Relaxed structures: Fm-3m SrS(100) on F-43m LiAlGe(110)

4 cells of SrS(100) on 3 of LiAlGe(110), with [001] along [001]; the film is strained by +4.8% and −1.2% in the plane and −0.4% along its normal. The learned potential PET-MAD placed the film on the substrate, for up to three pairs of terminations. DFT then relaxed up to 6 Å on each side of the interface, with the rest of the substrate held and the rest of the film rigid, and the same atoms of each slab alone.

The interface (33 Al, 33 Ge, 33 Li, 24 S and 24 Sr atoms), relaxed in r2SCAN+rVV10:
147
Lattice="0 5.9513 0 -12.6245 0 0 0 0 53.76" pbc="T T F"
Li -8.417 5.789 7.213
Li -4.209 5.789 7.213
Li -0.001 5.789 7.213
Ge -10.521 1.437 7.434
Ge -6.313 1.437 7.434
Ge -2.105 1.437 7.434
Al -8.417 2.587 7.994
Al -4.209 2.587 7.994
Al -0.001 2.587 7.994
Al -10.52 0.063 9.579
Al -6.312 0.063 9.579
Al -2.104 0.063 9.579
Ge -8.416 4.513 9.62
Ge -4.208 4.513 9.62
Ge 0 4.513 9.62
Li -10.52 3.006 9.679
Li -6.312 3.006 9.679
Li -2.104 3.006 9.679
Al -8.416 2.965 11.736
Al -4.208 2.965 11.736
Al 0 2.965 11.736
Li -8.416 5.945 11.746
Li -4.208 5.945 11.746
Li 0.001 5.945 11.746
Ge -10.52 1.478 11.763
Ge -6.312 1.478 11.763
Ge -2.104 1.478 11.763
Al -10.521 0 13.846
Al -6.312 0 13.846
Al -2.104 0 13.846
Li -10.521 2.976 13.846
Li -6.312 2.976 13.846
Li -2.104 2.976 13.846
Ge -8.416 4.463 13.846
Ge -4.208 4.463 13.846
Ge 0 4.463 13.846
Li -8.416 0 15.95
Li -4.208 0 15.95
Li 0 0 15.95
Ge -10.521 1.488 15.95
Ge -6.312 1.488 15.95
Ge -2.104 1.488 15.95
Al -8.416 2.976 15.95
Al -4.208 2.976 15.95
Al 0 2.976 15.95
Al -10.521 0 18.054
Al -6.312 0 18.054
Al -2.104 0 18.054
Li -10.521 2.976 18.054
Li -6.312 2.976 18.054
Li -2.104 2.976 18.054
Ge -8.416 4.463 18.054
Ge -4.208 4.463 18.054
Ge 0 4.463 18.054
Li -8.416 0 20.159
Li -4.208 0 20.159
Li 0 0 20.159
Ge -10.521 1.488 20.159
Ge -6.312 1.488 20.159
Ge -2.104 1.488 20.159
Al -8.416 2.976 20.159
Al -4.208 2.976 20.159
Al 0 2.976 20.159
Al -10.521 0 22.263
Al -6.312 0 22.263
Al -2.104 0 22.263
Li -10.521 2.976 22.263
Li -6.312 2.976 22.263
Li -2.104 2.976 22.263
Ge -8.416 4.463 22.263
Ge -4.208 4.463 22.263
Ge 0 4.463 22.263
Ge -10.52 1.473 24.349
Li -4.208 0.013 24.38
Ge -6.316 1.486 24.354
Ge -2.1 1.486 24.354
Al -8.406 2.963 24.372
Al -4.208 2.975 24.383
Al -0.009 2.963 24.372
Li -12.62 5.93 24.378
Li -8.42 5.93 24.378
Li -10.52 2.992 26.399
Li -6.242 3.017 26.446
Li -2.174 3.017 26.446
Al -6.346 0.061 26.495
Al -2.069 0.061 26.495
Ge -8.412 4.496 26.532
Ge -4.208 4.523 26.546
Ge -0.004 4.496 26.532
Al -10.52 5.94 26.476
Al -12.588 2.546 28.091
Al -8.452 2.546 28.092
Li -4.207 0.245 28.248
Ge -10.52 1.279 28.637
Ge -6.267 1.547 28.607
Ge -2.148 1.547 28.607
Al -4.207 2.975 28.724
Li -8.003 5.772 29.28
Li -0.409 5.774 29.281
S -4.207 3.183 31.197
Sr -4.214 0.138 31.461
Sr -7.494 2.831 31.59
Sr -0.923 2.831 31.589
S -7.482 5.776 31.665
S -0.93 5.776 31.664
Sr -10.52 5.913 31.723
S -10.519 2.968 31.79
S -4.208 0.011 34.47
Sr -10.52 2.936 34.646
S -7.291 2.9 34.578
S -1.124 2.9 34.578
Sr -4.207 2.984 34.556
Sr -7.376 5.879 34.595
Sr -1.039 5.879 34.593
S -10.52 5.917 34.673
S -10.52 2.931 37.587
Sr -7.364 2.931 37.587
S -4.207 2.931 37.587
Sr -1.051 2.931 37.587
Sr -10.52 5.907 37.587
S -7.364 5.907 37.587
Sr -4.207 5.907 37.587
S -1.051 5.907 37.587
Sr -10.52 2.931 40.588
S -7.364 2.931 40.588
Sr -4.207 2.931 40.588
S -1.051 2.931 40.588
S -10.52 5.907 40.588
Sr -7.364 5.907 40.588
S -4.207 5.907 40.588
Sr -1.051 5.907 40.588
S -10.52 2.935 43.579
Sr -7.355 2.934 43.594
S -4.208 2.935 43.579
Sr -1.043 2.934 43.594
Sr -10.511 5.909 43.594
S -7.364 5.911 43.579
Sr -4.199 5.909 43.594
S -1.051 5.911 43.579
Sr -10.518 2.932 46.516
Sr -4.205 2.932 46.516
Sr -7.362 5.908 46.516
Sr -1.049 5.908 46.516
S -7.361 2.933 46.565
S -1.049 2.933 46.565
S -10.517 5.909 46.565
S -4.205 5.909 46.565

The strained slab of Fm-3m SrS(100) alone (24 S and 24 Sr atoms), relaxed in r2SCAN+rVV10:
48
Lattice="0 5.9513 0 -12.6245 0 0 0 0 28" pbc="T T F"
S -10.519 2.939 6.519
S -4.203 2.94 6.52
S -7.358 5.915 6.521
S -1.046 5.916 6.519
Sr -7.359 2.939 6.569
Sr -1.044 2.939 6.571
Sr -10.52 5.914 6.571
Sr -4.204 5.915 6.569
Sr -10.515 2.941 9.493
S -7.36 2.941 9.51
Sr -4.203 2.94 9.492
S -1.049 2.941 9.511
S -10.517 5.917 9.51
Sr -7.361 5.916 9.492
S -4.204 5.918 9.51
Sr -1.052 5.916 9.494
S -10.519 2.939 12.502
Sr -7.362 2.939 12.502
S -4.206 2.939 12.502
Sr -1.05 2.939 12.502
Sr -10.519 5.915 12.502
S -7.362 5.915 12.502
Sr -4.206 5.915 12.502
S -1.05 5.915 12.502
Sr -10.519 2.939 15.503
S -7.362 2.939 15.503
Sr -4.206 2.939 15.503
S -1.05 2.939 15.503
S -10.519 5.915 15.503
Sr -7.362 5.915 15.503
S -4.206 5.915 15.503
Sr -1.05 5.915 15.503
S -10.519 2.944 18.495
Sr -7.354 2.942 18.509
S -4.207 2.944 18.495
Sr -1.042 2.942 18.509
Sr -10.51 5.918 18.509
S -7.363 5.919 18.495
Sr -4.198 5.918 18.509
S -1.05 5.919 18.495
Sr -10.517 2.941 21.431
Sr -4.204 2.941 21.431
Sr -7.361 5.916 21.431
Sr -1.048 5.916 21.431
S -7.36 2.942 21.481
S -1.048 2.942 21.481
S -10.516 5.917 21.481
S -4.204 5.917 21.481
